Relaxed surfaces of Rh4Li3AgSn4Cd4 (P-43m)

Miller indices refer to the conventional cell with roughly a = 6.5 Å. A slab's termination, or an adsorbate's site, needn't be the most stable one. Unless it was free, the lattice is the bulk crystal's, which may come from another functional.

A (110) slab (2 Ag, 8 Cd, 6 Li, 8 Rh and 8 Sn atoms), relaxed in RPBE with the first 16 atoms held:
32
Lattice="6.668 0 0 0 9.4299 0 0 0 21.6081" pbc="T T F"
Li 0 0 9.693
Ag 3.334 0 9.693
Cd 1.663 2.363 9.693
Sn 5.097 2.493 9.693
Rh 0 4.715 9.693
Rh 3.334 4.715 9.693
Sn 5.097 6.937 9.693
Cd 1.663 7.067 9.693
Sn 1.571 4.715 11.915
Cd 5.005 4.715 12.045
Cd 5.005 0 12.057
Rh 0 2.357 12.051
Li 3.334 2.357 12.051
Rh 0 7.072 12.051
Li 3.334 7.072 12.051
Sn 1.571 0 12.186
Sn 1.392 0 7.047
Cd 5.021 0 7.123
Li 3.191 2.32 7.213
Cd 4.999 4.715 7.234
Li 3.191 7.11 7.213
Sn 1.476 4.715 7.385
Rh 0.01 2.344 7.558
Rh 0.01 7.086 7.558
Rh 3.39 0 14.198
Rh 6.66 0 14.306
Li 0.036 4.715 14.4
Sn 5.077 2.151 14.456
Ag 3.292 4.715 14.529
Sn 5.077 7.279 14.456
Cd 1.719 2.217 14.742
Cd 1.719 7.213 14.742

A (110) slab (2 Ag, 8 Cd, 6 Li, 8 Rh and 8 Sn atoms), relaxed in RPBE with the first 16 atoms held:
32
Lattice="6.668 0 0 0 9.4299 0 0 0 21.6081" pbc="T T F"
Sn 1.392 0 5.797
Cd 5.021 0 5.873
Li 3.191 2.32 5.963
Cd 4.999 4.715 5.984
Li 3.191 7.11 5.963
Sn 1.476 4.715 6.135
Rh 0.01 2.344 6.308
Rh 0.01 7.086 6.308
Li 0 0 8.443
Ag 3.334 0 8.443
Cd 1.663 2.363 8.443
Sn 5.097 2.493 8.443
Rh 0 4.715 8.443
Rh 3.334 4.715 8.443
Sn 5.097 6.937 8.443
Cd 1.663 7.067 8.443
Cd 5.092 0 10.668
Rh 0.004 2.424 10.744
Sn 1.586 4.715 10.657
Rh 0.004 7.006 10.744
Li 3.28 2.314 10.835
Li 3.28 7.116 10.835
Sn 1.539 0 10.907
Cd 4.952 4.715 10.87
Rh 3.437 0 12.838
Rh 6.642 0 13.014
Sn 5.09 2.16 13.145
Sn 5.09 7.27 13.145
Li 0.086 4.715 13.162
Ag 3.21 4.715 13.331
Cd 1.73 2.168 13.523
Cd 1.73 7.262 13.523

A (110) slab (2 Ag, 8 Cd, 6 Li, 8 Rh and 8 Sn atoms), relaxed in RPBE with the first 16 atoms held:
32
Lattice="6.668 0 0 0 9.4299 0 0 0 21.6081" pbc="T T F"
Cd 1.719 2.217 5.617
Cd 1.719 7.213 5.617
Ag 3.292 4.715 5.829
Sn 5.077 2.151 5.902
Sn 5.077 7.279 5.902
Li 0.036 4.715 5.958
Rh 6.66 0 6.052
Rh 3.39 0 6.16
Sn 1.571 0 8.172
Cd 5.005 0 8.302
Rh 0 2.357 8.307
Li 3.334 2.357 8.307
Cd 5.005 4.715 8.313
Rh 0 7.072 8.307
Li 3.334 7.072 8.307
Sn 1.571 4.715 8.443
Cd 1.727 2.342 10.585
Sn 5.081 2.478 10.626
Rh 0.002 4.715 10.618
Sn 5.081 6.952 10.626
Cd 1.727 7.088 10.585
Li 0.017 0 10.727
Rh 3.343 4.715 10.654
Ag 3.379 0 10.883
Rh 0.052 2.343 12.729
Rh 0.052 7.087 12.729
Sn 1.496 4.715 12.91
Li 3.202 2.314 13.102
Cd 5.033 4.715 13.077
Li 3.202 7.116 13.102
Sn 1.418 0 13.336
Cd 5.089 0 13.292

A (110) slab with H added as an adsorbate (2 Ag, 8 Cd, 1 H, 6 Li, 8 Rh and 8 Sn atoms), relaxed in RPBE with the first 16 atoms held:
33
Lattice="6.668 0 0 0 9.4299 0 0 0 21.6081" pbc="T T F"
Sn 1.392 0 5.797
Cd 5.021 0 5.873
Li 3.191 2.32 5.963
Cd 4.999 4.715 5.984
Li 3.191 7.11 5.963
Sn 1.476 4.715 6.135
Rh 0.01 2.344 6.308
Rh 0.01 7.086 6.308
Li 0 0 8.443
Ag 3.334 0 8.443
Cd 1.663 2.363 8.443
Sn 5.097 2.493 8.443
Rh 0 4.715 8.443
Rh 3.334 4.715 8.443
Sn 5.097 6.937 8.443
Cd 1.663 7.067 8.443
Sn 1.596 4.687 10.653
Cd 5.099 9.394 10.689
Li 3.28 2.263 10.832
Rh 0.009 2.378 10.757
Cd 4.952 4.676 10.848
Rh 0.009 6.993 10.757
Li 3.297 7.102 10.786
Sn 1.536 9.387 10.909
Rh 3.416 9.286 12.829
Sn 5.121 1.976 13.139
Li 0.059 4.534 13.142
Sn 5.063 7.098 13.141
Rh 0.005 9.195 13.142
Ag 3.226 4.514 13.326
Cd 1.708 2.026 13.485
Cd 1.748 7.043 13.45
H 0.186 0.127 14.684

A (110) slab with H added as an adsorbate (2 Ag, 8 Cd, 1 H, 6 Li, 8 Rh and 8 Sn atoms), relaxed in RPBE with the first 16 atoms held:
33
Lattice="6.668 0 0 0 9.4299 0 0 0 21.6081" pbc="T T F"
Cd 1.719 2.217 5.617
Cd 1.719 7.213 5.617
Ag 3.292 4.715 5.829
Sn 5.077 2.151 5.902
Sn 5.077 7.279 5.902
Li 0.036 4.715 5.958
Rh 6.66 0 6.052
Rh 3.39 0 6.16
Sn 1.571 0 8.172
Cd 5.005 0 8.302
Rh 0 2.357 8.307
Li 3.334 2.357 8.307
Cd 5.005 4.715 8.313
Rh 0 7.072 8.307
Li 3.334 7.072 8.307
Sn 1.571 4.715 8.443
Sn 5.049 2.538 10.584
Rh 0.023 4.738 10.623
Rh 3.333 4.74 10.636
Sn 5.074 6.958 10.61
Cd 1.744 7.139 10.572
Li 6.632 0.019 10.724
Cd 1.697 2.342 10.702
Ag 3.439 0.041 10.882
Rh 0.068 7.155 12.701
Rh 6.481 2.448 12.819
Sn 1.507 4.742 12.907
Cd 5.009 4.865 13.081
Li 3.156 7.165 13.104
Li 3.465 2.371 13.157
Sn 1.472 0.104 13.262
Cd 5.087 9.337 13.375
H 5.36 2.047 13.995
